Relaxed structures: I41/amd Sn(110) on I41/a SrZnF4(101)

8 cells of Sn(110) on 3 of SrZnF4(101), with [1-12] along [1-3-1]; the film is strained by +0.2% and −1.4% in the plane and +0.6% along its normal. The learned potential PET-MAD placed the film on the substrate, for up to three pairs of terminations. DFT then relaxed up to 6 Å on each side of the interface, with the rest of the substrate held and the rest of the film rigid, and the same atoms of each slab alone.

The strained slab of I41/amd Sn(110) alone (Sn48), relaxed in r2SCAN+rVV10:
48
Lattice="8.14 6.3808 0 -8.14 6.3808 0 0 0 24" pbc="T T F"
Sn 2.223 2.59 6.763
Sn -1.848 4.185 6.763
Sn -5.917 5.78 6.763
Sn 2.223 5.781 6.763
Sn -1.848 7.375 6.762
Sn 6.292 7.375 6.762
Sn 2.223 8.971 6.763
Sn -1.848 10.565 6.762
Sn 0.007 2.675 8.731
Sn -4.063 4.268 8.732
Sn 4.077 4.268 8.732
Sn 0.006 5.865 8.731
Sn -4.063 7.459 8.732
Sn 4.077 7.459 8.732
Sn 0.007 9.056 8.73
Sn 0.007 12.246 8.731
Sn -2.084 2.329 10.925
Sn 1.985 3.921 10.924
Sn -2.084 5.52 10.925
Sn 6.056 5.52 10.924
Sn -6.155 7.111 10.924
Sn 1.985 7.111 10.924
Sn -2.084 8.71 10.924
Sn 1.985 10.302 10.924
Sn -0.146 1.186 13.008
Sn -0.146 4.377 13.008
Sn -4.216 5.972 13.008
Sn 3.923 5.972 13.008
Sn -0.146 7.567 13.008
Sn -4.216 9.162 13.008
Sn 3.923 9.162 13.008
Sn -0.146 10.758 13.008
Sn 1.887 1.973 15.145
Sn -2.183 3.568 15.145
Sn -6.253 5.163 15.145
Sn 1.887 5.163 15.145
Sn -2.183 6.758 15.145
Sn 5.957 6.758 15.145
Sn 1.887 8.353 15.145
Sn -2.183 9.949 15.145
Sn -0.146 2.775 17.154
Sn -4.216 4.37 17.154
Sn 3.924 4.37 17.154
Sn -0.146 5.965 17.154
Sn -4.216 7.56 17.154
Sn 3.924 7.56 17.154
Sn -0.146 9.156 17.154
Sn -0.146 12.346 17.154
